Relaxed structures: Pmc21 InGaN2(100) [wurtzite (11-20)] on F-43m AlAs(100)

1 cell of InGaN2(100) on 2 of AlAs(100), with [010] along [001]; the film is strained by +4.0% and −3.1% in the plane and +0.2% along its normal. The learned potential PET-MAD placed the film on the substrate, for up to three pairs of terminations. DFT then relaxed up to 6 Å on each side of the interface, with the rest of the substrate held and the rest of the film rigid, and the same atoms of each slab alone.

The interface (14 Al, 14 As, 14 Ga, 14 In and 28 N atoms), relaxed in r2SCAN+rVV10:
84
Lattice="4.0073 4.0073 0 -4.0073 4.0073 0 0 0 56" pbc="T T F"
As -2.002 3.728 7.359
As 2.004 4.293 7.361
Al 2.007 2.007 7.538
Al -4.006 4.005 8.831
Al 0 4.005 8.831
As 0.015 2 10.281
As -0.015 6.009 10.281
Al -2.004 2.004 11.694
Al 2.004 2.004 11.694
As -2.004 4.007 13.11
As 2.004 4.007 13.11
Al 0 0 14.527
Al 0 4.007 14.527
As 0 2.004 15.944
As 0 6.011 15.944
Al -2.004 2.004 17.361
Al 2.004 2.004 17.361
As -2.004 4.007 18.777
As 2.004 4.007 18.777
Al 0.007 4.038 20.194
Al -0.006 7.972 20.186
As -0.002 1.99 21.532
As 0.023 6.011 21.669
Al 1.931 2.009 22.991
Al -1.898 2.096 23.049
As 1.984 4.011 24.347
As -2.205 4.058 24.504
Al -0.048 4.722 25.373
In 2.811 3.551 26.816
N 0.132 5.809 26.843
In -1.93 2.782 26.929
N -0.351 1.439 27.06
N 1.429 3.409 28.487
N -1.82 4.208 28.523
Ga 0.751 1.585 28.571
Ga 0.032 4.805 28.575
In -1.866 2.883 30.227
In 2.741 3.511 30.191
N 0.23 5.894 30.198
N -0.261 1.397 30.269
Ga 0.792 1.564 31.887
N 1.428 3.4 31.886
N -1.754 4.229 31.888
Ga 0.088 4.856 31.887
N -0.253 1.389 33.56
In -1.855 2.902 33.562
In 2.757 3.494 33.56
N 0.256 5.899 33.561
Ga 0.792 1.564 35.235
N 1.428 3.4 35.234
N -1.754 4.229 35.236
Ga 0.088 4.856 35.235
N -0.253 1.389 36.908
In -1.855 2.902 36.91
In 2.757 3.494 36.908
N 0.256 5.899 36.909
Ga 0.792 1.564 38.583
N 1.428 3.4 38.582
N -1.754 4.229 38.584
Ga 0.088 4.856 38.583
N -0.253 1.389 40.256
In -1.855 2.902 40.258
In 2.757 3.494 40.256
N 0.256 5.899 40.257
Ga 0.792 1.564 41.931
N 1.428 3.4 41.93
N -1.754 4.229 41.932
Ga 0.088 4.856 41.931
N -0.253 1.389 43.604
In -1.855 2.902 43.606
In 2.757 3.494 43.604
N 0.256 5.899 43.605
Ga 0.806 1.569 45.243
Ga 0.078 4.846 45.246
N 1.442 3.408 45.29
N -1.764 4.211 45.293
N -0.264 1.412 46.918
N 0.234 5.918 46.917
In -1.896 2.892 47.022
In 2.761 3.543 47.02
Ga 1.017 1.654 48.344
Ga -0.008 4.639 48.345
N 1.371 3.449 48.649
N -1.803 4.281 48.65

The strained slab of Pmc21 InGaN2(100) [wurtzite (11-20)] alone (14 Ga, 14 In and 28 N atoms), relaxed in r2SCAN+rVV10:
56
Lattice="4.0073 4.0073 0 -4.0073 4.0073 0 0 0 35.84" pbc="T T F"
N -0.258 1.389 7.057
In -1.842 2.717 7.141
In 2.929 3.481 7.14
N 0.25 5.905 7.058
Ga 0.785 1.555 8.672
N 1.418 3.393 8.651
N -1.754 4.228 8.651
Ga 0.084 4.861 8.672
N -0.248 1.383 10.375
In -1.849 2.894 10.361
In 2.754 3.486 10.36
N 0.257 5.892 10.377
Ga 0.792 1.556 12.03
N 1.427 3.392 12.03
N -1.754 4.221 12.031
Ga 0.088 4.848 12.031
N -0.254 1.381 13.704
In -1.856 2.894 13.706
In 2.757 3.486 13.704
N 0.255 5.891 13.705
Ga 0.792 1.556 15.378
N 1.427 3.392 15.378
N -1.754 4.221 15.379
Ga 0.088 4.848 15.379
N -0.254 1.381 17.052
In -1.856 2.894 17.054
In 2.757 3.486 17.052
N 0.255 5.891 17.053
Ga 0.792 1.556 18.727
N 1.427 3.392 18.726
N -1.754 4.221 18.728
Ga 0.088 4.848 18.727
N -0.254 1.381 20.4
In -1.856 2.894 20.402
In 2.757 3.486 20.4
N 0.255 5.891 20.401
Ga 0.792 1.556 22.075
N 1.427 3.392 22.074
N -1.754 4.221 22.076
Ga 0.088 4.848 22.075
N -0.254 1.381 23.748
In -1.856 2.894 23.75
In 2.757 3.486 23.748
N 0.255 5.891 23.749
Ga 0.806 1.56 25.387
N 1.442 3.4 25.434
N -1.764 4.203 25.436
Ga 0.078 4.837 25.39
N -0.265 1.404 27.062
N 0.233 5.91 27.061
In -1.897 2.884 27.166
In 2.761 3.535 27.164
Ga 1.016 1.646 28.488
Ga -0.008 4.631 28.489
N 1.37 3.441 28.793
N -1.804 4.273 28.794

The interface (14 Al, 14 As, 14 Ga, 14 In and 28 N atoms), relaxed in r2SCAN+rVV10:
84
Lattice="4.0073 4.0073 0 -4.0073 4.0073 0 0 0 56" pbc="T T F"
As -2.001 3.984 6.837
Al -3.483 4.006 8.629
Al -0.526 4.009 8.633
As 0.004 2.005 9.945
As 0 6.012 9.948
Al 2.004 2.027 11.377
Al 2.005 5.987 11.374
As -2.004 4.007 12.786
As 2.004 4.007 12.786
Al 0 0 14.203
Al 0 4.007 14.203
As 0 2.004 15.62
As 0 6.011 15.62
Al -2.004 2.004 17.036
Al 2.004 2.004 17.036
As -2.004 4.007 18.453
As 2.004 4.007 18.453
Al 0 0 19.87
Al 0 4.007 19.87
As 0.031 2.007 21.243
As -0.014 6.006 21.32
Al -1.941 2.04 22.649
Al 1.956 1.958 22.742
As 2.015 4.049 24.017
As -2.047 3.943 24.197
Al 0.062 4.181 25.483
Al 3.859 3.959 25.611
As 0.315 2.08 26.371
N 0.199 4.959 27.193
N 3.211 3.663 27.386
Ga 2.102 5.294 27.582
Ga -1.459 5.927 27.606
In 0.07 3.271 28.964
In -3.398 3.81 29.074
N -1.844 2.288 29.225
N 1.629 1.678 29.276
N 0.177 4.514 30.737
N 3.343 3.71 30.787
Ga 2.006 5.167 30.826
Ga -1.276 5.866 30.843
N 1.671 1.701 32.468
N -1.827 2.204 32.469
In 0.069 3.214 32.47
In -3.333 3.806 32.468
N 3.352 3.712 34.142
N 0.17 4.541 34.144
Ga 2.013 5.168 34.143
Ga -1.291 5.883 34.143
N 1.671 1.701 35.816
N -1.827 2.204 35.817
In 0.069 3.214 35.818
In -3.333 3.806 35.816
N 3.352 3.712 37.49
N 0.17 4.541 37.492
Ga 2.013 5.168 37.491
Ga -1.291 5.883 37.491
N 1.671 1.701 39.164
N -1.827 2.204 39.165
In 0.069 3.214 39.166
In -3.333 3.806 39.164
N 3.352 3.712 40.838
N 0.17 4.541 40.84
Ga 2.013 5.168 40.839
Ga -1.291 5.883 40.839
N 1.671 1.701 42.512
N -1.827 2.204 42.513
In 0.069 3.214 42.514
In -3.333 3.806 42.512
N 3.352 3.712 44.186
N 0.17 4.541 44.188
Ga 2.013 5.168 44.188
Ga -1.291 5.883 44.187
In -3.332 3.808 45.849
N 1.682 1.702 45.85
N -1.826 2.2 45.85
In 0.075 3.211 45.85
N 3.348 3.715 47.564
N 0.169 4.543 47.565
Ga 2.006 5.177 47.553
Ga -1.292 5.886 47.551
In 0.073 3.02 49.059
In -3.143 3.812 49.056
N 1.672 1.721 49.168
N -1.843 2.212 49.171

The strained slab of Pmc21 InGaN2(100) [wurtzite (11-20)] alone (14 Ga, 14 In and 28 N atoms), relaxed in r2SCAN+rVV10:
56
Lattice="4.0073 4.0073 0 -4.0073 4.0073 0 0 0 35.84" pbc="T T F"
N 3.315 3.744 7.05
N 0.143 4.58 7.05
Ga 1.938 4.934 7.356
Ga -1.047 5.957 7.357
In 0.045 3.194 8.677
In -3.314 3.842 8.677
N 1.667 1.717 8.782
N -1.837 2.22 8.783
N 3.377 3.714 10.407
N 0.172 4.519 10.406
Ga 2.013 5.151 10.45
Ga -1.266 5.883 10.451
N 1.68 1.698 12.091
N -1.818 2.2 12.092
In 0.078 3.211 12.093
In -3.324 3.803 12.091
N 3.361 3.708 13.765
N 0.18 4.538 13.767
Ga 2.022 5.165 13.766
Ga -1.282 5.88 13.766
N 1.68 1.698 15.439
N -1.818 2.2 15.44
In 0.078 3.211 15.441
In -3.324 3.803 15.439
N 3.361 3.708 17.113
N 0.18 4.538 17.115
Ga 2.022 5.165 17.114
Ga -1.282 5.88 17.114
N 1.68 1.698 18.787
N -1.818 2.2 18.788
In 0.078 3.211 18.789
In -3.324 3.803 18.787
N 3.361 3.708 20.461
N 0.18 4.538 20.463
Ga 2.022 5.165 20.462
Ga -1.282 5.88 20.462
N 1.68 1.698 22.135
N -1.818 2.2 22.136
In 0.078 3.211 22.137
In -3.324 3.803 22.135
N 3.361 3.708 23.809
N 0.18 4.538 23.811
Ga 2.022 5.165 23.811
Ga -1.282 5.88 23.81
N 1.691 1.699 25.473
N -1.817 2.196 25.473
In 0.084 3.208 25.473
In -3.323 3.805 25.471
N 3.358 3.712 27.187
N 0.178 4.54 27.188
Ga 2.015 5.174 27.176
Ga -1.283 5.883 27.174
In 0.082 3.017 28.681
In -3.134 3.809 28.679
N 1.681 1.718 28.791
N -1.834 2.209 28.794

The interface (14 Al, 14 As, 14 Ga, 14 In and 28 N atoms), relaxed in r2SCAN+rVV10:
84
Lattice="4.0073 4.0073 0 -4.0073 4.0073 0 0 0 56" pbc="T T F"
As -2.002 3.728 7.522
As 2.004 4.293 7.524
Al 2.007 2.007 7.7
Al -4.006 4.005 8.993
Al 0 4.005 8.994
As 0.015 2 10.444
As -0.015 6.009 10.443
Al -2.004 2.004 11.856
Al 2.004 2.004 11.856
As -2.004 4.007 13.273
As 2.004 4.007 13.273
Al 0 0 14.69
Al 0 4.007 14.69
As 0 2.004 16.107
As 0 6.011 16.107
Al -2.004 2.004 17.523
Al 2.004 2.004 17.523
As -2.004 4.007 18.94
As 2.004 4.007 18.94
Al -0.006 7.963 20.349
Al 0.006 4.051 20.356
As -0.019 1.993 21.671
As 0.036 6.013 21.851
Al 1.904 2.002 23.122
Al -1.862 2.081 23.247
As 1.965 3.967 24.521
As -2.198 4.085 24.665
Al -0.06 4.913 25.322
N 0.166 6.152 26.676
N -0.588 1.514 26.831
Ga 2.905 3.706 26.806
Ga -1.97 2.753 26.938
In 0.773 1.565 28.397
N 1.796 3.44 28.438
N -1.795 3.927 28.479
In 0.136 4.869 28.46
N -0.548 1.434 30.123
Ga -1.907 2.859 30.139
Ga 2.825 3.608 30.115
N 0.254 6.241 30.09
In 0.776 1.516 31.785
N 1.773 3.418 31.785
N -1.725 3.921 31.785
In 0.171 4.931 31.786
N -0.553 1.421 33.459
Ga -1.893 2.878 33.46
Ga 2.818 3.592 33.459
N 0.272 6.258 33.46
In 0.776 1.516 35.133
N 1.773 3.418 35.133
N -1.725 3.921 35.134
In 0.171 4.931 35.134
N -0.553 1.421 36.807
Ga -1.893 2.878 36.808
Ga 2.818 3.592 36.807
N 0.272 6.258 36.808
In 0.776 1.516 38.481
N 1.773 3.418 38.481
N -1.725 3.921 38.482
In 0.171 4.931 38.482
N -0.553 1.421 40.155
Ga -1.893 2.878 40.156
Ga 2.818 3.592 40.155
N 0.272 6.258 40.156
In 0.776 1.516 41.829
N 1.773 3.418 41.829
N -1.725 3.921 41.83
In 0.171 4.931 41.831
N -0.553 1.421 43.503
Ga -1.893 2.878 43.504
Ga 2.818 3.592 43.503
N 0.272 6.258 43.504
In 0.777 1.518 45.165
N 1.784 3.419 45.167
N -1.724 3.917 45.167
In 0.177 4.928 45.167
N -0.557 1.424 46.881
Ga -1.899 2.887 46.87
Ga 2.817 3.595 46.867
N 0.271 6.26 46.881
In 0.967 1.522 48.372
In 0.174 4.737 48.375
N 1.774 3.438 48.484
N -1.741 3.929 48.487
